Relaxed surfaces of V2SiO4 (Fddd)

Miller indices refer to the conventional cell with roughly a = 5.8 Å, b = 11.3 Å, c = 9.3 Å. A slab's termination, or an adsorbate's site, needn't be the most stable one. Unless it was free, the lattice is the bulk crystal's, which may come from another functional.

A (111) slab (24 O, 6 Si and 12 V atoms), relaxed in r2SCAN:
42
Lattice="5.4194 0 0 -1.4591 6.2228 0 0 0 27.2879" pbc="T T F"
V 3.198 5.798 7.613
O 2.725 0.388 7.851
O -0.639 4.626 8.055
O 0.058 1.274 8.229
O 2.073 4.297 8.424
V 2.066 2.166 8.563
Si 0.742 5.254 8.589
Si 5.021 1.65 9.739
O 3.692 2.584 9.836
V 3.832 4.677 10.017
O 0.462 5.46 10.201
O 0.937 2.365 10.346
O 4.627 0.374 10.685
V 2.56 1.067 11.132
V 0.794 3.955 11.715
O 4.136 4.674 12.198
O 2.401 2.681 12.494
O 1.431 5.749 12.643
V 4.961 0.373 12.828
O -0.306 2.476 13.015
Si 3.754 3.368 13.088
Si 1.042 6.015 14.202
O 1.142 0.684 14.275
V 1.294 2.787 14.462
O 3.364 3.634 14.647
O 3.853 0.479 14.796
O 0.659 4.709 15.093
V 4.001 5.428 15.575
V 3.694 2.093 16.158
O 1.628 2.787 16.606
O -0.102 0.796 16.944
O 4.334 3.923 17.089
V 0.964 4.706 17.274
O 2.562 0.576 17.453
Si 1.234 1.511 17.551
V 4.189 0.994 18.726
Si 4.053 4.129 18.7
O 2.722 5.086 18.865
O 0.777 1.886 19.061
O 0.015 4.757 19.235
O 3.529 2.772 19.438
V 1.598 3.584 19.677

A (101) slab (40 O, 10 Si and 20 V atoms), relaxed in r2SCAN:
70
Lattice="5.4194 0 0 0 11.4795 0 0 0 27.1571" pbc="T T F"
O 2.614 2.361 7.488
O 5.324 3.379 7.488
V 4.561 1.556 7.598
V 1.851 4.184 7.598
O 0.723 0.647 8.46
O 3.433 5.093 8.46
Si 2.128 1.381 8.705
Si 4.837 4.359 8.705
O 3.452 0.43 8.882
O 0.743 5.31 8.882
V 0.841 7.184 9.882
O 4.287 8.141 9.919
O 1.577 9.078 9.919
V 3.55 10.035 9.882
O 1.899 2.208 10.115
O 4.609 3.531 10.115
V 5.259 1.468 10.261
V 2.55 4.271 10.261
O 2.472 6.284 10.872
O 5.181 10.935 10.872
Si 3.788 7.212 11.147
Si 1.078 10.008 11.147
O 5.118 6.305 11.45
O 2.408 10.914 11.45
V 2.257 1.428 12.092
V 4.967 4.311 12.092
O 0.174 2.294 12.251
O 2.883 3.446 12.251
O 3.37 8.014 12.511
O 0.66 9.205 12.511
V 1.321 7.176 12.671
V 4.031 10.043 12.671
O 3.858 0.579 13.303
O 1.149 5.16 13.303
Si 5.214 1.437 13.581
Si 2.504 4.302 13.581
O 1.151 0.579 13.859
O 3.86 5.16 13.859
V 3.687 7.176 14.49
V 0.978 10.043 14.49
O 1.639 8.014 14.649
O 4.349 9.205 14.649
O 4.835 2.294 14.911
O 2.125 3.446 14.911
V 2.752 1.429 15.071
V 0.043 4.311 15.071
O 5.31 6.305 15.711
O 2.6 10.914 15.711
Si 1.22 7.212 16.014
Si 3.93 10.008 16.014
O 2.537 6.284 16.289
O 5.246 10.935 16.289
V 5.168 1.468 16.902
V 2.459 4.272 16.902
O 3.11 2.209 17.048
O 0.4 3.531 17.048
O 0.722 8.141 17.242
O 3.431 9.078 17.242
V 4.168 7.184 17.278
V 1.458 10.036 17.278
O 1.555 0.431 18.279
O 4.265 5.309 18.279
Si 2.88 1.382 18.457
Si 0.17 4.358 18.457
O 4.284 0.647 18.703
O 1.574 5.092 18.703
V 0.447 1.556 19.565
V 3.157 4.184 19.565
O 2.393 2.362 19.674
O 5.103 3.378 19.674

A (010) slab (16 O, 4 Si and 8 V atoms), relaxed in r2SCAN:
28
Lattice="5.4194 0 0 -2.5012 4.8077 0 0 0 24.8791" pbc="T T F"
O 4.089 2.16 7.366
O 1.538 2.649 7.366
Si 0.104 2.404 8.093
V 2.458 1.032 8.216
V 3.169 3.777 8.215
O 0.447 1.055 8.974
O -0.238 3.753 8.974
O 3.191 1.066 10.165
O 2.437 3.741 10.165
V -0.152 0.917 10.994
Si 2.814 2.404 11.023
V 0.361 3.89 10.994
O 1.453 2.132 11.866
O -1.244 2.675 11.866
O 0.007 0.271 13.013
O 0.202 4.536 13.013
Si 4.065 0 13.857
V 1.612 1.486 13.885
V -1.403 3.321 13.885
O 3.688 1.337 14.714
O 1.94 3.47 14.714
O 1.012 1.349 15.905
O -0.804 3.459 15.905
V 4.42 1.373 16.664
V 1.208 3.436 16.663
Si 1.354 0 16.786
O 2.788 0.245 17.513
O 2.838 4.564 17.513
